Relaxed structures: Mo(110) on CaWO4(112) (scheelite structure)

The metal film is strained to fit the substrate, and the learned potential PET-MAD placed it. DFT then relaxed the substrate's upper half and the film's two nearest planes, with the rest of the film rigid.

The substrate's slab alone (12 Ca, 48 O and 12 W atoms), relaxed in r2SCAN+rVV10:
72
Lattice="-7.3773 0 0 0 -13.4627 0 0 0 28.6596" pbc="T T F"
O -1.74 -7.587 5.5
O -1.74 -0.855 5.5
O -1.425 -11.318 6.403
O -1.425 -4.587 6.403
O -7.004 -9.097 6.609
O -7.004 -2.366 6.609
O -5.85 -11.704 6.784
O -5.85 -4.973 6.784
W -7.329 -10.735 7.193
W -1.892 -7.398 7.193
W -7.329 -4.004 7.193
W -1.892 -0.667 7.193
Ca -3.603 -10.877 7.294
Ca -5.668 -7.293 7.32
Ca -3.603 -4.145 7.294
Ca -5.668 -0.562 7.32
O -3.421 -13.168 7.413
O -3.421 -6.436 7.413
O -2.31 -9.011 7.883
O -2.31 -2.28 7.883
O -0.388 -13.437 7.971
O -0.388 -6.705 7.971
O -5.164 -9.42 8.538
O -5.164 -2.688 8.538
O -0.259 -10.734 8.974
O -0.259 -4.003 8.974
O -5.17 -13.426 9.501
O -5.17 -6.694 9.501
O -3.374 -11.176 9.596
O -3.374 -4.445 9.596
O -2.223 -7.053 10.017
O -2.223 -0.321 10.017
W -3.689 -12.795 10.288
Ca 0 -12.795 10.288
W -5.533 -9.43 10.288
Ca -1.844 -9.43 10.288
W -3.689 -6.064 10.288
Ca 0 -6.064 10.288
W -5.533 -2.698 10.288
Ca -1.844 -2.698 10.288
O -6.985 -8.433 10.573
O -6.985 -1.702 10.573
O -5.848 -11.045 10.99
O -5.848 -4.313 10.99
O -4.051 -8.801 11.074
O -4.051 -2.069 11.074
O -1.585 -11.49 11.601
O -1.585 -4.759 11.601
O -4.058 -12.806 12.037
O -4.058 -6.075 12.037
O -1.454 -8.787 12.603
O -1.454 -2.056 12.603
O -6.912 -13.21 12.698
O -6.912 -6.479 12.698
O -5.797 -9.053 13.176
O -5.797 -2.322 13.176
Ca -5.618 -11.345 13.288
Ca -3.552 -8.2 13.256
Ca -5.618 -4.614 13.288
Ca -3.552 -1.468 13.256
W -1.892 -11.489 13.383
W -7.329 -8.094 13.386
W -1.892 -4.757 13.383
W -7.329 -1.362 13.386
O -3.37 -10.519 13.791
O -3.37 -3.788 13.791
O -2.22 -13.125 13.967
O -2.22 -6.394 13.967
O -0.419 -10.905 14.174
O -0.419 -4.174 14.174
O -0.114 -7.905 15.078
O -0.114 -1.174 15.078

The strained film alone (60 Mo atoms), relaxed in r2SCAN+rVV10:
60
Lattice="-7.3773 0 0 0 -13.4627 0 0 0 28.6596" pbc="T T F"
Mo -4.766 -13.192 17.28
Mo -2.307 -12.295 17.28
Mo -7.225 -11.397 17.28
Mo -4.766 -10.5 17.28
Mo -2.307 -9.602 17.28
Mo -7.225 -8.705 17.28
Mo -4.766 -7.807 17.28
Mo -2.307 -6.91 17.28
Mo -7.225 -6.012 17.28
Mo -4.766 -5.115 17.28
Mo -2.307 -4.217 17.28
Mo -7.225 -3.32 17.28
Mo -4.766 -2.422 17.28
Mo -2.307 -1.525 17.28
Mo -7.225 -0.627 17.28
Mo -1.082 -13.188 19.473
Mo -6 -12.291 19.473
Mo -3.541 -11.393 19.473
Mo -1.082 -10.496 19.473
Mo -6 -9.598 19.473
Mo -3.541 -8.701 19.473
Mo -1.082 -7.803 19.473
Mo -6 -6.906 19.473
Mo -3.541 -6.008 19.473
Mo -1.082 -5.111 19.473
Mo -6 -4.213 19.473
Mo -3.541 -3.316 19.473
Mo -1.082 -2.418 19.473
Mo -6 -1.521 19.473
Mo -3.541 -0.623 19.473
Mo -4.77 -13.186 21.739
Mo -2.311 -12.288 21.739
Mo -7.229 -11.391 21.739
Mo -4.77 -10.493 21.739
Mo -2.311 -9.596 21.739
Mo -7.229 -8.698 21.739
Mo -4.77 -7.801 21.739
Mo -2.311 -6.903 21.739
Mo -7.229 -6.006 21.739
Mo -4.77 -5.108 21.739
Mo -2.311 -4.211 21.739
Mo -7.229 -3.313 21.739
Mo -4.77 -2.416 21.739
Mo -2.311 -1.518 21.739
Mo -7.229 -0.621 21.739
Mo -1.081 -13.186 23.962
Mo -6 -12.288 23.962
Mo -3.541 -11.391 23.962
Mo -1.081 -10.493 23.962
Mo -6 -9.596 23.962
Mo -3.541 -8.698 23.962
Mo -1.081 -7.801 23.962
Mo -6 -6.903 23.962
Mo -3.541 -6.006 23.962
Mo -1.081 -5.108 23.962
Mo -6 -4.211 23.962
Mo -3.541 -3.313 23.962
Mo -1.081 -2.416 23.962
Mo -6 -1.518 23.962
Mo -3.541 -0.62 23.962
